Relaxed structures: Fm-3m MgO(100) on Pm-3m Ca3SnO(100)

10 cells of MgO(100) on 4 of Ca3SnO(100), with [021] along [001]; the film is strained by +2.8% and +2.8% in the plane and −1.3% along its normal. The learned potential PET-MAD placed the film on the substrate, for up to three pairs of terminations. DFT then relaxed up to 6 Å on each side of the interface, with the rest of the substrate held and the rest of the film rigid, and the same atoms of each slab alone.

The interface (60 Ca, 90 Mg, 110 O and 20 Sn atoms), relaxed in r2SCAN+rVV10:
280
Lattice="0 9.6175 0 -9.6175 0 0 0 0 57.6" pbc="T T F"
O -2.347 2.407 7.274
Ca -0.239 2.405 7.323
Ca -2.869 4.805 7.288
O -2.347 7.216 7.274
Ca -0.239 7.213 7.323
Ca -2.869 9.614 7.288
Sn -0.009 0.001 9.402
Sn -0.009 4.81 9.402
Ca -6.953 2.404 9.505
Ca -6.953 7.213 9.505
Ca -2.686 2.403 9.559
Ca -2.686 7.212 9.559
Sn -4.825 0 9.736
Sn -4.825 4.809 9.736
Ca -0.005 2.406 11.838
Ca -0.005 7.215 11.838
Ca -7.229 0.001 11.925
O -7.233 2.403 11.913
Ca -7.229 4.81 11.925
O -7.233 7.212 11.913
Ca -2.39 0.001 11.964
O -2.388 2.403 11.99
Ca -2.39 4.809 11.964
O -2.388 7.212 11.99
Ca -4.811 2.406 12.053
Ca -4.811 7.214 12.053
Sn -4.809 0 14.35
Sn 0 0 14.35
Ca -7.213 2.404 14.35
Ca -2.404 2.404 14.35
Sn -4.809 4.809 14.35
Sn 0 4.809 14.35
Ca -7.213 7.213 14.35
Ca -2.404 7.213 14.35
Ca -7.213 0 16.755
Ca -2.404 0 16.755
O -7.213 2.404 16.755
Ca -4.809 2.404 16.755
O -2.404 2.404 16.755
Ca 0 2.404 16.755
Ca -7.213 4.809 16.755
Ca -2.404 4.809 16.755
O -7.213 7.213 16.755
Ca -4.809 7.213 16.755
O -2.404 7.213 16.755
Ca 0 7.213 16.755
Sn -4.809 0 19.159
Sn 0 0 19.159
Ca -7.213 2.404 19.159
Ca -2.404 2.404 19.159
Sn -4.809 4.809 19.159
Sn 0 4.809 19.159
Ca -7.213 7.213 19.159
Ca -2.404 7.213 19.159
Ca -7.213 0 21.564
Ca -2.404 0 21.564
O -7.213 2.404 21.564
Ca -4.809 2.404 21.564
O -2.404 2.404 21.564
Ca 0 2.404 21.564
Ca -7.213 4.809 21.564
Ca -2.404 4.809 21.564
O -7.213 7.213 21.564
Ca -4.809 7.213 21.564
O -2.404 7.213 21.564
Ca 0 7.213 21.564
Sn -4.809 0 23.968
Sn 0 0 23.968
Ca -7.213 2.404 23.968
Ca -2.404 2.404 23.968
Sn -4.809 4.809 23.968
Sn 0 4.809 23.968
Ca -7.213 7.213 23.968
Ca -2.404 7.213 23.968
Ca -7.188 0.001 26.317
Ca -2.411 0.005 26.322
Ca -0.028 2.43 26.319
Ca -0.008 7.193 26.28
O -7.204 2.41 26.372
O -2.42 2.451 26.386
Ca -7.216 4.811 26.425
Ca -2.387 4.808 26.424
O -7.204 7.212 26.374
O -2.401 7.171 26.366
Ca -4.797 2.42 26.455
Ca -4.79 7.191 26.451
Sn -0.068 9.613 28.463
Sn -4.66 9.593 28.602
Ca -7.435 2.3 28.739
Sn -9.594 4.822 28.735
Ca -7.427 7.331 28.747
Ca -2.17 7.236 28.808
Ca -2.288 2.376 28.896
Sn -4.885 4.849 29.15
Ca -7.393 4.388 31.115
Ca -4.965 7.633 31.086
Ca -8.562 0.244 31.267
Ca -5.522 1.281 31.261
O -7.499 2.219 31.351
O -6.615 8.912 31.593
Mg -7.67 2.272 33.496
O -8.7 0.264 33.616
O -5.564 1.297 33.615
O -6.719 4.186 33.602
O -4.687 7.876 33.595
Mg -6.689 8.816 33.561
O -2.796 2.203 33.737
O -9.58 3.199 33.732
Mg -1.854 4.131 33.724
Mg -3.697 0.268 33.778
Mg -0.943 1.27 33.781
Mg -4.66 3.206 33.758
Mg -8.691 5.127 33.848
O -3.776 5.072 33.775
Mg -5.712 5.989 33.796
O -0.929 6.047 33.794
O -7.682 6.947 33.757
Mg -2.793 6.96 33.789
Mg -9.613 7.918 33.791
O -1.866 8.914 33.759
Mg -8.578 0.286 35.743
Mg -5.721 1.236 35.724
O -7.621 2.19 35.728
O -6.66 8.932 35.717
O -3.792 0.26 35.8
O -0.898 1.235 35.816
Mg -2.821 2.21 35.816
Mg -9.552 3.147 35.797
O -4.764 3.165 35.797
Mg -6.693 4.096 35.783
O -1.868 4.115 35.83
O -8.599 5.069 35.846
Mg -3.779 5.078 35.828
O -5.716 6.039 35.811
Mg -0.924 6.032 35.85
Mg -7.636 7.014 35.806
O -2.838 7.008 35.836
O -9.555 7.973 35.825
Mg -4.752 7.965 35.782
Mg -1.855 8.924 35.825
O -5.717 1.23 37.85
O -8.582 0.275 37.853
Mg -3.799 0.274 37.868
Mg -0.894 1.231 37.874
Mg -7.629 2.186 37.856
O -2.833 2.192 37.873
O -9.552 3.146 37.873
Mg -4.762 3.151 37.869
O -6.676 4.11 37.866
Mg -1.864 4.111 37.882
Mg -8.594 5.074 37.882
O -3.794 5.079 37.881
Mg -5.716 6.04 37.873
O -0.904 6.043 37.887
O -7.629 7.012 37.87
Mg -2.835 7.009 37.885
Mg -9.55 7.974 37.876
O -4.76 7.97 37.864
Mg -6.67 8.937 37.855
O -1.865 8.931 37.88
Mg -8.597 0.271 39.94
O -3.789 0.271 39.94
Mg -5.712 1.233 39.94
O -0.903 1.233 39.94
O -7.636 2.194 39.94
Mg -2.827 2.194 39.94
Mg -9.559 3.156 39.94
O -4.75 3.156 39.94
Mg -6.674 4.118 39.94
O -1.865 4.118 39.94
O -8.597 5.08 39.94
Mg -3.789 5.08 39.94
O -5.712 6.041 39.94
Mg -0.903 6.041 39.94
Mg -7.636 7.003 39.94
O -2.827 7.003 39.94
O -9.559 7.965 39.94
Mg -4.75 7.965 39.94
O -6.674 8.927 39.94
Mg -1.865 8.927 39.94
O -8.597 0.271 42.006
Mg -3.789 0.271 42.006
O -5.712 1.233 42.006
Mg -0.903 1.233 42.006
Mg -7.636 2.194 42.006
O -2.827 2.194 42.006
O -9.559 3.156 42.006
Mg -4.75 3.156 42.006
O -6.674 4.118 42.006
Mg -1.865 4.118 42.006
Mg -8.597 5.08 42.006
O -3.789 5.08 42.006
Mg -5.712 6.041 42.006
O -0.903 6.041 42.006
O -7.636 7.003 42.006
Mg -2.827 7.003 42.006
Mg -9.559 7.965 42.006
O -4.75 7.965 42.006
Mg -6.674 8.927 42.006
O -1.865 8.927 42.006
Mg -8.597 0.271 44.072
O -3.789 0.271 44.072
Mg -5.712 1.233 44.072
O -0.903 1.233 44.072
O -7.636 2.194 44.072
Mg -2.827 2.194 44.072
Mg -9.559 3.156 44.072
O -4.75 3.156 44.072
Mg -6.674 4.118 44.072
O -1.865 4.118 44.072
O -8.597 5.08 44.072
Mg -3.789 5.08 44.072
O -5.712 6.041 44.072
Mg -0.903 6.041 44.072
Mg -7.636 7.003 44.072
O -2.827 7.003 44.072
O -9.559 7.965 44.072
Mg -4.75 7.965 44.072
O -6.674 8.927 44.072
Mg -1.865 8.927 44.072
O -8.599 0.271 46.126
Mg -3.792 0.27 46.141
O -5.714 1.232 46.126
Mg -0.907 1.232 46.141
Mg -7.639 2.194 46.141
O -2.829 2.194 46.126
O -9.561 3.156 46.126
Mg -4.754 3.156 46.141
O -6.676 4.117 46.126
Mg -1.869 4.117 46.141
Mg -8.601 5.079 46.141
O -3.791 5.079 46.126
Mg -5.716 6.041 46.141
O -0.905 6.041 46.126
O -7.638 7.003 46.126
Mg -2.831 7.003 46.141
Mg -9.563 7.964 46.141
O -4.752 7.965 46.126
Mg -6.678 8.926 46.141
O -1.867 8.926 46.126
Mg -8.599 0.271 48.208
O -3.792 0.271 48.191
Mg -5.714 1.233 48.208
O -0.906 1.232 48.191
O -7.639 2.194 48.191
Mg -2.829 2.195 48.208
Mg -9.561 3.157 48.208
O -4.753 3.156 48.191
Mg -6.676 4.118 48.208
O -1.868 4.118 48.191
O -8.601 5.079 48.191
Mg -3.79 5.08 48.208
O -5.715 6.041 48.191
Mg -0.905 6.042 48.208
Mg -7.637 7.004 48.208
O -2.83 7.003 48.191
O -9.562 7.965 48.191
Mg -4.752 7.965 48.208
O -6.677 8.926 48.191
Mg -1.867 8.927 48.208
O -8.6 0.271 50.289
Mg -3.791 0.271 50.266
O -5.714 1.232 50.289
Mg -0.906 1.232 50.266
Mg -7.638 2.194 50.266
O -2.829 2.194 50.289
O -9.562 3.156 50.289
Mg -4.753 3.156 50.266
O -6.676 4.118 50.289
Mg -1.867 4.117 50.266
Mg -8.6 5.079 50.266
O -3.791 5.08 50.289
Mg -5.715 6.041 50.266
O -0.906 6.041 50.289
O -7.638 7.003 50.289
Mg -2.829 7.003 50.266
Mg -9.562 7.965 50.266
O -4.753 7.965 50.289
Mg -6.676 8.926 50.266
O -1.867 8.927 50.289

The strained slab of Fm-3m MgO(100) alone (90 Mg and 90 O atoms), relaxed in r2SCAN+rVV10:
180
Lattice="0 9.6175 0 -9.6175 0 0 0 0 30.24" pbc="T T F"
O -8.599 0.273 6.823
O -5.714 1.234 6.823
O -2.829 2.196 6.823
O -9.561 3.158 6.823
O -6.676 4.12 6.823
O -3.79 5.082 6.823
O -0.905 6.043 6.823
O -7.637 7.005 6.823
O -4.752 7.967 6.823
O -1.867 8.928 6.823
Mg -3.79 0.273 6.867
Mg -0.905 1.234 6.867
Mg -7.637 2.196 6.867
Mg -4.752 3.158 6.867
Mg -1.867 4.12 6.867
Mg -8.599 5.081 6.867
Mg -5.714 6.043 6.867
Mg -2.829 7.005 6.867
Mg -9.561 7.967 6.867
Mg -6.676 8.928 6.867
Mg -8.599 0.273 8.912
O -3.79 0.273 8.92
Mg -5.714 1.234 8.912
O -0.905 1.234 8.92
O -7.637 2.196 8.92
Mg -2.829 2.196 8.912
Mg -9.561 3.158 8.912
O -4.752 3.158 8.92
Mg -6.676 4.12 8.912
O -1.867 4.12 8.92
O -8.599 5.082 8.92
Mg -3.79 5.081 8.912
O -5.714 6.043 8.92
Mg -0.905 6.043 8.912
Mg -7.637 7.005 8.912
O -2.829 7.005 8.92
O -9.561 7.967 8.92
Mg -4.752 7.967 8.912
O -6.676 8.928 8.92
Mg -1.867 8.928 8.912
O -8.599 0.273 10.985
Mg -3.79 0.273 10.986
O -5.714 1.234 10.985
Mg -0.905 1.234 10.986
Mg -7.637 2.196 10.986
O -2.828 2.196 10.985
O -9.561 3.158 10.985
Mg -4.752 3.158 10.986
O -6.675 4.12 10.985
Mg -1.867 4.12 10.986
Mg -8.599 5.082 10.986
O -3.79 5.082 10.985
Mg -5.714 6.043 10.986
O -0.905 6.043 10.985
O -7.637 7.005 10.985
Mg -2.828 7.005 10.986
Mg -9.561 7.967 10.986
O -4.752 7.967 10.985
Mg -6.675 8.928 10.986
O -1.867 8.928 10.985
Mg -8.599 0.273 13.055
O -3.79 0.273 13.055
Mg -5.713 1.234 13.055
O -0.905 1.234 13.055
O -7.637 2.196 13.055
Mg -2.828 2.196 13.055
Mg -9.56 3.158 13.055
O -4.752 3.158 13.055
Mg -6.675 4.12 13.055
O -1.866 4.12 13.055
O -8.599 5.082 13.055
Mg -3.79 5.082 13.055
O -5.713 6.043 13.055
Mg -0.905 6.043 13.055
Mg -7.637 7.005 13.055
O -2.828 7.005 13.055
O -9.56 7.967 13.055
Mg -4.752 7.967 13.055
O -6.675 8.928 13.055
Mg -1.866 8.928 13.055
O -8.599 0.273 15.121
Mg -3.79 0.273 15.121
O -5.713 1.234 15.121
Mg -0.905 1.234 15.121
Mg -7.637 2.196 15.121
O -2.828 2.196 15.121
O -9.56 3.158 15.121
Mg -4.752 3.158 15.121
O -6.675 4.12 15.121
Mg -1.866 4.12 15.121
Mg -8.599 5.082 15.121
O -3.79 5.082 15.121
Mg -5.713 6.043 15.121
O -0.905 6.043 15.121
O -7.637 7.005 15.121
Mg -2.828 7.005 15.121
Mg -9.56 7.967 15.121
O -4.752 7.967 15.121
Mg -6.675 8.928 15.121
O -1.866 8.928 15.121
Mg -8.599 0.273 17.186
O -3.79 0.273 17.186
Mg -5.713 1.234 17.186
O -0.905 1.234 17.186
O -7.637 2.196 17.186
Mg -2.828 2.196 17.186
Mg -9.56 3.158 17.186
O -4.752 3.158 17.186
Mg -6.675 4.12 17.186
O -1.866 4.12 17.186
O -8.599 5.082 17.186
Mg -3.79 5.082 17.186
O -5.713 6.043 17.186
Mg -0.905 6.043 17.186
Mg -7.637 7.005 17.186
O -2.828 7.005 17.186
O -9.56 7.967 17.186
Mg -4.752 7.967 17.186
O -6.675 8.928 17.186
Mg -1.866 8.928 17.186
O -8.601 0.272 19.241
O -5.715 1.234 19.241
O -2.83 2.196 19.241
O -9.562 3.158 19.241
O -6.677 4.119 19.241
O -3.792 5.081 19.241
O -0.907 6.043 19.241
O -7.639 7.005 19.241
O -4.754 7.966 19.241
O -1.868 8.928 19.241
Mg -3.794 0.272 19.255
Mg -0.908 1.234 19.255
Mg -7.641 2.196 19.255
Mg -4.755 3.157 19.255
Mg -1.87 4.119 19.255
Mg -8.602 5.081 19.255
Mg -5.717 6.043 19.255
Mg -2.832 7.004 19.255
Mg -9.564 7.966 19.255
Mg -6.679 8.928 19.255
Mg -8.601 0.273 21.323
O -3.793 0.272 21.305
Mg -5.715 1.235 21.323
O -0.908 1.234 21.305
O -7.64 2.196 21.305
Mg -2.83 2.197 21.323
Mg -9.562 3.158 21.323
O -4.755 3.158 21.305
Mg -6.677 4.12 21.323
O -1.87 4.119 21.305
O -8.602 5.081 21.305
Mg -3.792 5.082 21.323
O -5.717 6.043 21.305
Mg -0.906 6.044 21.323
Mg -7.639 7.005 21.323
O -2.831 7.005 21.305
O -9.564 7.966 21.305
Mg -4.753 7.967 21.323
O -6.678 8.928 21.305
Mg -1.868 8.929 21.323
O -8.601 0.273 23.404
Mg -3.792 0.272 23.38
O -5.716 1.234 23.404
Mg -0.907 1.234 23.38
Mg -7.639 2.196 23.38
O -2.83 2.196 23.404
O -9.563 3.158 23.404
Mg -4.754 3.158 23.38
O -6.678 4.12 23.404
Mg -1.869 4.119 23.38
Mg -8.601 5.081 23.38
O -3.792 5.081 23.404
Mg -5.716 6.043 23.38
O -0.907 6.043 23.404
O -7.639 7.005 23.404
Mg -2.831 7.005 23.38
Mg -9.563 7.966 23.38
O -4.754 7.967 23.404
Mg -6.678 8.928 23.38
O -1.869 8.928 23.404
